Relaxed structures from a DFT study of these cases:
- an O vacancy with added S near the interface of amorphous Al2O3 on amorphous InGaZnO4
- an O vacancy near the interface of amorphous Al2O3 on amorphous InGaZnO4

They can include metastable forms and reference structures, such as a clean host or a free molecule. Learned potentials proposed many of the starting structures, and made any amorphous part.

A periodic cell (Al52Ga20In20O157SZn20, charge +3, net moment 1 μB), relaxed in r2SCAN:
270
Lattice="11 0 0 0 11 0 0 0 25.6374" pbc="T T T"
O 7.718 9.534 0.205
Ga 8.4 3.725 0.288
O 0.341 9.935 0.331
In 2.541 3.814 0.451
Zn 6.917 0.218 0.636
Zn 3.682 0.382 0.738
In 3.55 7.409 0.816
O 9.1 5.284 1.022
O 1.448 7.668 1.014
O 5.776 2.9 1.13
Ga 5.577 4.746 1.067
In 0.029 6.102 1.06
O 3.857 5.367 1.24
In 9.476 9.061 1.167
O 3.113 2.102 1.614
O 9.065 2.612 1.59
Zn 10.958 2.908 1.649
O 3.463 9.525 1.699
O 0.463 1.021 1.766
Zn 1.575 9.518 1.876
S 5.924 7.628 1.998
O 5.598 0.21 2.117
O 0.987 4.449 2.132
O 9.801 7.438 2.532
Ga 5.795 1.942 2.635
O 6.481 5.256 2.613
O 8.91 10.488 2.653
Zn 8.459 5.791 2.836
Ga 10.505 0.28 3.124
Ga 2.912 1.978 3.417
O 5.105 7.596 3.4
Zn 8.847 2.879 3.491
O 0.52 9.668 3.499
In 4.47 9.972 3.529
O 1.368 6.722 3.636
O 7.182 1.966 3.819
O 4.66 2.636 3.917
Ga 1.464 4.845 3.906
Ga 10.944 7.861 3.938
Zn 5.209 4.785 4.019
O 2.958 0.301 4.118
O 9.275 4.586 4.196
O 1.692 2.955 4.319
O 10.037 1.467 4.441
Zn 3.169 6.998 4.408
In 7.872 0.094 4.53
O 3.354 5.095 4.487
O 6.183 9.852 4.68
O 3.256 8.765 5.049
Zn 1.749 10.04 5.013
O 8.054 6.976 5.167
In 6.314 7.958 5.399
Ga 5.799 2.406 5.541
O 6.258 4.223 5.545
Zn 0.133 2.769 5.6
O 10.899 7.991 5.731
O 0.911 4.811 5.784
O 9.096 10.115 5.875
In 8.345 4.999 5.981
O 6.959 1.163 6.237
In 2.83 3.881 6.272
O 4.922 6.735 6.264
O 4.202 2.195 6.559
Zn 0.431 6.38 6.734
O 1.086 10.611 6.747
In 9.019 8.196 6.763
Zn 2.805 0.815 7.091
O 1.509 2.419 7.128
O 9.77 2.555 7.097
In 3.782 8.226 7.107
In 10.044 0.438 7.157
O 9.577 6.18 7.422
O 4.228 10.296 7.373
Zn 5.648 5.262 7.451
O 6.964 8.68 7.523
O 1.83 7.539 7.657
In 6.413 10.821 7.733
O 7.47 4.442 7.808
Ga 0.935 9.163 7.899
O 3.955 4.402 7.954
O 8.402 0.304 8.503
In 8.028 2.52 8.493
O 10.206 8.9 8.473
Ga 4.362 2.662 8.564
O 6.019 1.86 8.706
In 0.266 3.056 8.746
Zn 8.611 5.488 9.044
O 3.331 1.085 9.115
O 10.916 0.963 9.224
O 4.207 8.277 9.183
O 5.885 6.06 9.288
Ga 3.924 10.173 9.322
O 1.974 9.673 9.381
O 9.479 3.804 9.627
In 6.33 8.109 9.59
Zn 2.219 7.584 9.713
O 5.782 10.325 9.818
Zn 1.606 0.489 9.996
O 1.667 3.875 10
O 8.284 7.106 10.138
Ga 9.975 7.923 10.084
O 4.48 3.398 10.389
Ga 4.675 5.256 10.393
O 0.44 6.9 10.373
In 9.338 0.223 10.467
Zn 6.033 1.321 10.601
O 7.924 1.773 10.645
O 3.158 6.341 10.821
Ga 2.837 2.982 11.202
O 9.728 9.351 11.241
O 2.104 1.36 11.598
In 1.179 5.302 11.598
In 9.138 3.074 11.686
O 3.406 9.373 11.786
O 5.394 5.901 12.049
Zn 7.449 6.385 11.965
Ga 4.223 7.499 11.978
O 5.901 8.441 11.995
O 5.163 1.202 12.275
O 10.992 3.594 12.276
O 10.069 0.998 12.367
O 8.099 4.679 12.427
Zn 5.018 10.301 12.424
O 2.76 4.147 12.599
Ga 0.847 1.233 12.904
Ga 9.782 8.93 13.037
O 8.284 7.774 13.221
O 0.527 8.292 13.337
Ga 2.269 9.141 13.27
Zn 4.301 4.841 13.435
O 3.207 7.387 13.479
O 0.465 5.622 13.565
Ga 5.928 2.014 13.704
O 7.797 2.204 13.709
Ga 6.67 8.448 13.801
O 1.467 10.756 13.834
O 5.848 3.819 14.003
Al 7.694 4.099 14.047
Al 0.015 3.988 14.065
O 6.246 10.209 14.085
O 0.614 2.284 14.365
O 9.473 10.044 14.457
Al 0.596 6.998 14.562
In 9.348 1.171 14.738
O 9.366 3.835 14.824
O 7.385 5.599 15.04
O 3.029 9.252 15.097
O 5.664 7.617 15.218
O 4.048 5.69 15.315
Al 3.56 7.515 15.293
O 5.321 1.469 15.418
O 10.142 7.31 15.491
Al 1.835 10.454 15.594
O 1.896 6.769 15.681
Al 6.205 10.956 15.689
O 3.001 3.374 15.805
Al 5.741 5.704 15.817
O 0.629 4.254 15.892
Al 9.736 9.044 15.908
Al 2.365 5.038 16.037
Al 8.61 6.54 15.961
Al 1.318 2.501 16.072
O 7.876 0.351 16.175
O 2.178 0.991 16.295
O 8.114 8.297 16.266
O 0.344 9.702 16.344
Al 4.524 2.751 16.436
O 10.453 1.937 16.567
Al 9.77 3.665 16.642
O 5.659 4.114 16.8
O 5.485 9.781 16.783
Al 6.45 8.229 16.894
O 8.048 2.922 17.203
O 8.931 5.251 17.15
O 3.858 7.676 17.235
O 6.592 6.4 17.353
Al 7.236 4.437 17.576
Al 7.957 1.247 17.692
Al 4.08 9.336 17.747
O 2.601 10.16 17.716
O 2.316 5.239 17.811
O 4.207 1.911 17.999
O 1.497 2.613 18.026
Al 0.854 9.577 18.06
Al 2.514 1.05 18.154
Al 2.636 6.886 18.287
O 10.349 3.681 18.45
O 6.528 0.629 18.53
O 1.23 7.902 18.526
Al 10.825 1.883 18.597
O 6.708 8.517 18.661
O 10.148 9.161 18.699
O 0.713 0.227 18.761
O 9.264 0.976 18.811
Al 1.181 4.275 18.815
Al 7.199 6.822 19.112
O 7.436 4.821 19.299
Al 9.409 5.057 19.271
O 8.954 6.842 19.273
Al 5.311 1.67 19.357
Al 10.63 7.52 19.413
O 0.21 5.715 19.525
O 4.471 9.416 19.523
Al 6.332 10.027 19.649
Al 9.53 10.475 19.691
O 3.479 6.72 19.832
O 2.878 0.877 19.997
O 0.41 2.022 20.367
O 2.132 4.109 20.359
O 5.99 6.479 20.383
O 7.968 10.237 20.386
O 6.038 2.912 20.451
Al 1.111 0.313 20.576
Al 4.793 7.813 20.609
O 5.441 0.477 20.708
Al 6.188 4.736 20.835
Al 3.68 10.521 20.846
O 2.012 9.685 20.865
O 9.545 4.655 20.972
Al 2.982 5.514 21.036
O 10.887 7.632 21.17
O 10.444 10.568 21.168
O 6.086 8.92 21.298
Al 1.412 2.902 21.481
Al 10.991 5.733 21.581
O 4.453 4.749 21.75
Al 6.604 1.712 21.78
Al 1.558 8.175 21.782
Al 7.517 9.653 21.939
O 1.731 6.308 21.999
O 3.655 8.064 21.99
O 8.253 2.355 22.276
O 1.192 0.717 22.419
O 7.131 4.904 22.436
O 0.464 3.93 22.526
Al 8.814 4.181 22.459
O 2.818 2.547 22.596
O 3.871 10.874 22.672
O 6.955 0.121 22.836
Al 10.915 10.565 22.841
Al 4.224 3.487 22.965
O 5.623 2.405 23.1
O 9.851 5.801 23.098
O 8.465 8.808 23.157
Al 2.625 0.93 23.336
O 0.746 9.037 23.286
Al 4.229 7.918 23.607
Al 5.359 10.803 23.588
Al 9.31 7.274 23.781
Al 8.773 1.71 23.855
Al 6.547 5.7 23.92
O 5.017 6.463 24.135
O 5.558 9.096 24.079
O 10.119 0.552 24.152
O 9.363 3.489 24.221
Al 0.162 3.958 24.224
O 7.673 6.929 24.508
Al 7.192 8.612 24.49
O 4.176 3.507 24.745
O 2.861 8.225 24.661
O 2.236 0.499 24.975
Al 5.755 2.474 24.96
Al 1.037 8.495 24.98
O 5.181 0.703 25.093
O 7.537 1.824 25.129
O 1.099 5.138 25.128
O 6.726 4.446 25.188
O 10.312 7.705 25.175
O 0.66 2.602 25.323
Al 0.559 0.766 25.578

A periodic cell (Al52Ga20In20O157SZn20, charge +3, net moment 1 μB), relaxed in r2SCAN:
270
Lattice="11 0 0 0 11 0 0 0 25.6374" pbc="T T T"
O 7.583 9.491 0.142
Ga 8.316 3.674 0.221
O 0.226 9.911 0.252
In 2.454 3.767 0.428
Zn 6.837 0.206 0.577
Zn 3.596 0.387 0.695
O 8.911 5.273 1.015
In 3.265 7.35 0.964
O 5.744 2.989 1.127
Ga 5.516 4.821 1.067
In 10.854 6.065 1.061
O 1.247 7.684 1.089
In 9.352 9.056 1.111
O 3.744 5.304 1.2
S 5.717 7.564 1.536
O 3.062 2.098 1.615
O 9.006 2.596 1.565
Zn 10.905 2.835 1.633
O 0.396 0.941 1.711
O 3.359 9.572 1.72
Zn 1.466 9.664 1.812
O 5.584 0.259 2.115
O 0.856 4.418 2.142
O 9.666 7.443 2.53
Ga 5.749 1.993 2.614
O 8.826 10.464 2.648
O 6.339 5.393 2.651
Zn 8.351 5.81 2.853
O 5.963 8.307 2.878
Ga 10.424 0.257 3.094
Ga 2.89 1.976 3.422
Zn 8.799 2.898 3.453
O 0.462 9.668 3.496
In 4.497 10.013 3.488
O 1.233 6.68 3.651
O 7.114 2.006 3.837
O 4.616 2.69 3.903
Ga 1.332 4.799 3.909
Ga 10.835 7.874 3.913
Zn 5.123 4.816 4.064
O 2.968 0.312 4.152
O 9.217 4.602 4.17
O 1.641 2.925 4.322
O 9.965 1.47 4.392
O 3.258 5.111 4.49
Zn 2.938 6.968 4.542
In 7.866 0.148 4.564
O 3.298 8.73 4.942
O 6.094 10.004 4.87
Zn 1.747 10.02 4.967
O 8.075 7.001 5.158
In 6.382 8.054 5.359
Ga 5.817 2.427 5.525
O 6.236 4.256 5.536
Zn 0.107 2.685 5.618
O 10.89 7.992 5.719
O 0.853 4.772 5.801
O 9.079 10.118 5.893
In 8.34 5.022 5.976
O 4.982 6.763 6.136
O 7.029 1.256 6.289
In 2.793 3.849 6.266
O 4.216 2.186 6.537
Zn 0.418 6.374 6.718
O 1.107 10.576 6.725
In 9.035 8.199 6.798
Zn 2.823 0.793 7.068
O 1.513 2.382 7.135
O 9.794 2.49 7.121
In 3.847 8.22 7.066
In 10.059 0.372 7.234
O 4.237 10.284 7.348
Zn 5.654 5.268 7.405
O 9.573 6.184 7.425
O 6.98 8.676 7.515
O 1.878 7.523 7.598
In 6.425 10.822 7.697
O 7.485 4.426 7.788
O 3.963 4.404 7.903
Ga 0.977 9.136 7.888
O 8.402 0.263 8.546
In 8.034 2.497 8.477
Ga 4.376 2.66 8.541
O 10.249 8.898 8.494
O 6.025 1.847 8.704
In 0.271 3.035 8.765
Zn 8.61 5.48 9.05
O 3.349 1.072 9.092
O 4.236 8.258 9.138
O 5.909 6.061 9.241
O 10.931 0.938 9.259
Ga 3.944 10.156 9.305
O 2.005 9.654 9.37
O 9.472 3.79 9.624
In 6.359 8.109 9.589
Zn 2.262 7.561 9.687
O 5.798 10.306 9.788
Zn 1.641 0.469 10.001
O 1.657 3.909 9.995
O 8.317 7.116 10.145
Ga 10.009 7.945 10.138
O 4.486 3.413 10.35
Ga 4.716 5.264 10.38
O 0.481 6.92 10.391
In 9.351 0.217 10.521
Zn 6.054 1.284 10.579
O 7.939 1.769 10.659
O 3.205 6.35 10.812
Ga 2.845 3.016 11.174
O 9.77 9.357 11.319
O 2.099 1.403 11.573
In 1.197 5.329 11.64
In 9.144 3.079 11.705
O 3.447 9.363 11.764
O 5.443 5.9 12.027
Zn 7.497 6.408 11.99
Ga 4.271 7.494 11.978
O 5.951 8.437 12.004
O 5.197 1.192 12.255
O 10.979 3.654 12.302
O 10.084 1.01 12.418
Zn 5.043 10.293 12.442
O 8.139 4.701 12.456
O 2.802 4.179 12.572
Ga 0.871 1.272 12.911
Ga 9.824 8.957 13.147
Ga 2.304 9.122 13.248
O 8.335 7.786 13.26
Zn 4.339 4.853 13.438
O 0.561 8.291 13.402
O 3.252 7.383 13.477
O 0.54 5.637 13.646
Ga 5.975 2.022 13.666
O 7.843 2.215 13.724
Ga 6.721 8.455 13.827
O 1.52 10.77 13.773
O 5.887 3.824 13.987
Al 0.032 4.013 14.108
Al 7.73 4.12 14.076
O 6.283 10.214 14.079
O 0.712 2.352 14.353
O 9.523 10.014 14.617
Al 0.633 7.017 14.652
In 9.326 1.126 14.801
O 9.392 3.85 14.877
O 3.116 9.284 15.049
O 7.433 5.628 15.059
O 5.707 7.64 15.237
O 4.109 5.718 15.305
Al 3.629 7.548 15.298
O 5.33 1.476 15.353
Al 1.916 10.488 15.511
O 10.209 7.299 15.637
O 3.037 3.401 15.744
O 1.972 6.805 15.729
Al 6.189 10.963 15.679
Al 5.794 5.746 15.837
O 0.666 4.268 15.983
Al 2.442 5.064 16.037
Al 8.647 6.536 16.03
Al 1.366 2.52 16.056
Al 9.825 9.037 16.145
O 7.826 0.366 16.226
O 2.219 1.003 16.263
O 8.151 8.284 16.324
O 0.508 9.704 16.307
Al 4.579 2.796 16.353
O 10.486 1.905 16.539
Al 9.761 3.607 16.69
O 5.708 4.144 16.757
O 5.53 9.789 16.803
Al 6.492 8.245 16.933
O 8.916 5.203 17.21
O 8.037 2.882 17.263
O 3.938 7.7 17.274
O 6.61 6.417 17.393
Al 7.231 4.402 17.626
O 2.749 10.221 17.74
Al 7.877 1.218 17.769
O 2.494 5.225 17.814
Al 4.184 9.339 17.837
O 4.265 1.981 17.876
O 1.527 2.6 18.024
Al 1.018 9.624 18.008
Al 2.627 1.084 18.093
Al 2.704 6.895 18.296
O 10.138 9.127 18.395
O 10.323 3.563 18.495
O 1.35 7.989 18.534
O 6.451 0.611 18.638
Al 10.862 1.815 18.602
Al 1.169 4.316 18.653
O 6.71 8.535 18.715
O 0.828 0.209 18.809
O 9.288 0.867 18.757
O 0.142 5.769 18.956
Al 9.448 5.09 19.194
Al 7.194 6.831 19.151
Al 10.684 7.479 19.23
O 7.429 4.807 19.349
O 8.938 6.884 19.299
Al 5.072 1.595 19.423
O 4.545 9.399 19.643
Al 9.48 10.32 19.569
Al 6.367 10.038 19.743
O 3.318 0.961 19.86
O 3.448 6.769 19.912
O 1.952 4.228 20.332
O 0.445 1.927 20.419
O 5.889 2.915 20.435
O 5.952 6.466 20.396
O 7.989 10.182 20.434
Al 0.956 0.203 20.682
Al 4.824 7.825 20.719
Al 6.146 4.715 20.804
O 5.574 0.43 20.872
O 9.692 4.751 20.93
O 2.089 9.757 20.863
Al 3.732 10.556 20.883
O 0.056 7.537 20.972
O 10.431 10.357 21.02
Al 2.935 5.529 21.06
Al 1.301 3.002 21.447
O 6.164 8.857 21.501
Al 6.588 1.759 21.7
Al 0.003 5.809 21.743
Al 1.622 8.168 21.75
O 4.376 4.726 21.799
O 1.752 6.294 22.113
O 3.634 8.081 22.067
Al 7.615 9.659 22.062
O 8.213 2.42 22.18
Al 8.834 4.233 22.397
O 7.111 4.915 22.386
O 0.972 0.459 22.512
O 2.667 2.443 22.51
O 0.407 3.974 22.578
O 3.826 10.918 22.691
Al 10.576 10.248 22.812
Al 4.109 3.357 22.896
O 9.036 9.084 22.939
O 7.121 0.197 22.968
O 5.538 2.293 23.07
O 9.79 5.944 23.076
O 0.7 8.853 23.247
Al 2.438 0.822 23.3
Al 5.376 10.994 23.56
Al 8.559 1.566 23.735
Al 9.311 7.486 23.705
Al 4.13 8.105 23.712
Al 6.576 5.784 23.843
O 9.959 0.513 24.13
O 9.278 3.541 24.165
O 7.649 7.151 24.211
O 5.376 9.315 24.183
Al 0.06 3.916 24.262
O 5.224 6.839 24.383
O 4.072 3.49 24.666
O 2.739 8.156 24.751
O 2.145 0.485 24.977
Al 5.667 2.54 24.961
Al 6.554 8.288 24.99
Al 0.926 8.435 24.982
O 5.135 0.789 25.132
O 7.455 1.931 25.105
O 6.619 4.554 25.14
O 0.983 5.112 25.166
O 10.209 7.679 25.218
O 0.574 2.561 25.308
Al 0.411 0.722 25.466

A periodic cell (Al52Ga20In20O157SZn20, charge +2), relaxed in r2SCAN:
270
Lattice="11 0 0 0 11 0 0 0 25.6374" pbc="T T T"
O 7.561 9.427 0.101
O 0.18 9.913 0.212
Ga 8.369 3.625 0.269
In 2.58 3.967 0.503
Zn 6.802 0.091 0.696
Zn 3.511 0.537 0.703
O 6.339 7.072 0.886
O 8.964 5.228 1.043
Ga 5.739 5.1 1.144
In 10.89 6.09 1.059
In 3.311 7.535 1.11
O 1.26 7.744 1.132
In 9.331 9.018 1.056
O 5.762 3.156 1.197
O 3.907 5.5 1.231
O 9.119 2.596 1.642
O 3.022 2.207 1.667
Zn 0.03 2.841 1.659
O 0.383 0.889 1.752
Zn 1.357 9.801 1.82
O 3.249 9.819 1.772
S 5.634 8.053 2.027
O 0.939 4.483 2.125
O 5.727 0.296 2.358
O 9.626 7.436 2.519
O 8.743 10.489 2.541
Ga 5.844 2.105 2.636
O 6.447 5.35 2.907
Zn 8.47 5.667 2.906
Ga 10.315 0.264 3.124
Ga 2.841 2.062 3.476
O 0.355 9.682 3.499
Zn 8.89 2.813 3.55
In 4.285 10.159 3.587
O 1.169 6.728 3.684
O 7.198 2.014 3.858
O 4.615 2.653 3.932
Ga 1.304 4.868 3.931
Ga 10.748 7.898 3.927
Zn 5.079 4.671 4.111
O 2.837 0.442 4.325
O 1.563 3.022 4.311
O 9.395 4.514 4.259
In 7.463 10.891 4.298
In 6.232 7.374 4.449
O 10.074 1.399 4.542
O 3.24 5.14 4.498
Zn 2.877 6.995 4.584
O 5.951 9.439 4.567
O 3.132 8.79 4.924
Zn 1.577 10.039 5.004
O 8.041 6.873 5.158
Ga 5.714 2.385 5.585
Zn 0.099 2.895 5.641
O 6.234 4.173 5.621
O 10.734 8.079 5.722
O 8.808 10.072 5.684
O 0.883 4.925 5.859
O 6.598 0.869 6.017
In 8.411 4.924 6.04
O 4.995 6.762 6.028
In 2.763 4.029 6.384
O 4.102 2.317 6.574
In 9.849 0.52 6.744
O 0.922 10.699 6.706
Zn 0.368 6.536 6.761
In 8.811 8.223 6.751
In 4.015 8.335 6.936
Zn 2.723 0.893 7.025
O 9.675 2.66 7.023
O 1.455 2.516 7.14
O 4.167 10.386 7.293
Zn 5.681 5.34 7.397
O 9.533 6.228 7.434
O 1.888 7.687 7.516
O 7.006 8.752 7.78
In 6.436 10.81 7.768
O 7.473 4.469 7.853
Ga 0.892 9.257 7.888
O 3.986 4.505 7.998
O 8.455 0.409 8.36
Ga 4.366 2.705 8.54
O 10.18 8.895 8.468
O 6.044 1.905 8.617
In 8.063 2.572 8.563
In 0.255 3.071 8.789
O 3.305 1.156 9.059
Zn 8.603 5.53 9.072
O 4.226 8.325 9.05
Ga 3.878 10.219 9.221
O 10.939 1.045 9.291
O 5.905 6.112 9.251
O 1.968 9.738 9.354
Zn 2.296 7.574 9.553
O 9.483 3.827 9.667
In 6.326 8.139 9.68
O 5.682 10.421 9.837
Zn 1.625 0.545 10.013
O 1.688 3.921 10.003
Ga 10.012 7.935 10.085
O 8.334 7.094 10.217
Ga 4.703 5.279 10.344
O 0.509 6.933 10.337
In 9.396 0.204 10.395
O 4.52 3.41 10.37
Zn 6.015 1.357 10.551
O 7.944 1.72 10.639
O 3.207 6.389 10.762
Ga 2.863 3.026 11.194
O 9.764 9.365 11.267
O 2.152 1.403 11.617
In 1.202 5.349 11.609
In 9.162 3.015 11.73
O 3.417 9.351 11.785
O 5.439 5.918 12.014
Zn 7.521 6.367 11.984
Ga 4.237 7.503 11.965
O 5.926 8.466 11.961
O 5.192 1.226 12.254
O 10.997 3.645 12.287
O 10.094 0.998 12.395
O 8.138 4.651 12.45
Zn 5.024 10.325 12.361
O 2.816 4.219 12.566
Ga 0.878 1.256 12.911
Ga 9.811 8.958 13.083
O 8.315 7.793 13.237
Ga 2.291 9.118 13.261
Zn 4.362 4.877 13.426
O 0.546 8.284 13.387
O 3.25 7.363 13.483
O 0.535 5.629 13.622
Ga 5.968 2.022 13.676
O 7.84 2.198 13.726
Ga 6.698 8.461 13.792
O 1.502 10.757 13.805
O 5.893 3.826 14.001
Al 0.049 4.001 14.089
Al 7.739 4.104 14.078
O 6.257 10.214 14.062
O 0.736 2.349 14.349
Al 0.636 7.002 14.629
O 9.519 10.009 14.561
In 9.333 1.119 14.795
O 9.406 3.824 14.867
O 7.449 5.615 15.058
O 3.094 9.26 15.064
O 5.722 7.635 15.229
O 4.12 5.71 15.319
Al 3.627 7.532 15.301
O 5.341 1.471 15.368
Al 1.908 10.469 15.544
O 10.203 7.282 15.604
O 1.967 6.786 15.719
Al 6.19 10.947 15.672
O 3.049 3.39 15.758
Al 5.808 5.738 15.838
O 0.674 4.257 15.979
Al 2.449 5.052 16.041
Al 8.648 6.526 16.043
Al 1.379 2.508 16.057
Al 9.822 9.024 16.052
O 7.834 0.339 16.22
O 2.226 0.991 16.275
O 8.173 8.286 16.334
O 0.473 9.698 16.333
Al 4.587 2.784 16.375
O 10.499 1.887 16.532
Al 9.782 3.592 16.683
O 5.721 4.136 16.769
O 5.532 9.777 16.806
Al 6.51 8.246 16.938
O 8.928 5.183 17.206
O 8.052 2.851 17.253
O 3.948 7.683 17.28
O 6.638 6.419 17.386
Al 7.254 4.372 17.624
O 2.741 10.192 17.73
Al 7.891 1.187 17.771
O 2.504 5.214 17.819
Al 4.186 9.325 17.848
O 4.275 1.961 17.895
O 1.537 2.593 18.029
Al 0.996 9.602 18.04
Al 2.626 1.061 18.112
Al 2.723 6.88 18.313
O 10.33 3.544 18.491
O 1.369 7.966 18.546
O 10.176 9.111 18.507
O 6.47 0.584 18.649
Al 10.874 1.8 18.612
Al 1.179 4.304 18.661
O 6.741 8.53 18.725
O 0.857 0.211 18.814
O 9.303 0.841 18.764
O 0.15 5.754 18.954
Al 9.464 5.067 19.206
Al 7.208 6.817 19.157
O 7.444 4.777 19.342
O 8.95 6.854 19.323
Al 10.699 7.463 19.263
Al 5.088 1.567 19.442
Al 9.477 10.312 19.623
O 4.558 9.377 19.651
Al 6.379 10.019 19.77
O 3.327 0.935 19.878
O 3.466 6.748 19.927
O 1.956 4.22 20.342
O 0.461 1.923 20.424
O 5.964 6.44 20.393
O 5.907 2.872 20.46
O 7.988 10.188 20.493
Al 0.981 0.201 20.693
Al 4.837 7.804 20.741
Al 6.163 4.675 20.794
O 5.567 0.404 20.881
O 9.74 4.704 20.934
O 2.104 9.761 20.878
Al 3.765 10.54 20.926
O 0.087 7.503 21.001
O 10.452 10.367 21.049
Al 2.959 5.503 21.071
Al 1.329 2.981 21.46
O 6.168 8.831 21.522
Al 6.567 1.717 21.772
O 4.397 4.693 21.788
Al 0.048 5.769 21.767
Al 1.65 8.163 21.765
O 1.793 6.274 22.137
O 3.62 8.118 22.063
Al 7.603 9.644 22.119
O 8.222 2.357 22.208
O 7.164 4.851 22.333
Al 8.871 4.176 22.39
O 0.994 0.471 22.521
O 2.704 2.437 22.516
O 0.445 3.948 22.603
Al 10.597 10.249 22.833
O 3.867 10.919 22.757
Al 4.131 3.365 22.939
O 7.052 0.153 23.032
O 9.066 9.079 22.951
O 5.575 2.346 23.141
O 9.829 5.907 23.082
Al 2.457 0.828 23.317
O 0.741 8.857 23.262
Al 9.336 7.458 23.682
Al 4.125 8.021 23.709
Al 5.367 10.91 23.721
Al 8.587 1.604 23.8
Al 6.609 5.721 23.768
O 9.965 0.518 24.136
O 5.214 6.716 24.119
O 7.669 7.108 24.116
O 9.309 3.502 24.171
Al 0.1 3.895 24.291
O 5.333 9.226 24.314
O 4.067 3.498 24.706
O 2.773 8.123 24.806
O 2.115 0.488 24.982
Al 5.711 2.625 25.038
Al 6.555 8.132 25.01
Al 0.959 8.434 25
O 6.679 4.541 25.124
O 7.486 1.939 25.188
O 1.022 5.118 25.167
O 10.242 7.642 25.202
O 5.164 0.816 25.256
O 0.557 2.551 25.348
Al 0.377 0.734 25.466
